Relaxed structures from a DFT study of gaseous SnH(OMe); name: hydrido(methoxo)tin

They can include metastable forms and fragments. An ion may have rearranged or come apart. Learned potentials proposed many of the starting structures.

The neutral form of SnH(OMe) (1 C, 4 H, 1 O and 1 Sn atoms, singlet), relaxed in ωB97X-D3(BJ):
7
pbc="F F F"
Sn -0.356 -0.587 -2.117
H -0.846 -1.833 -0.938
C 0.237 0.471 0.661
O 0.261 0.666 -0.736
H -0.183 -0.506 0.934
H -0.367 1.253 1.134
H 1.254 0.537 1.063

The cation of SnH(OMe) (1 C, 4 H, 1 O and 1 Sn atoms, charge +1, doublet), relaxed in ωB97X-D3(BJ):
7
pbc="F F F"
Sn -0.205 0.23 -2.026
H -1.049 -1.013 -2.911
C 0.283 0.194 1.048
O -0.21 -0.301 -0.209
H -0.045 -0.524 1.801
H -0.145 1.173 1.264
H 1.372 0.24 1.033

The anion of SnH(OMe) (1 C, 4 H, 1 O and 1 Sn atoms, charge -1, doublet), relaxed in ωB97X-D3(BJ):
7
pbc="F F F"
Sn -0.069 -0.659 -2.131
H -0.493 -1.942 -0.925
C 0.116 0.508 0.639
O -0.071 0.838 -0.695
H -0.62 -0.231 1.003
H 0.022 1.409 1.272
H 1.115 0.076 0.838
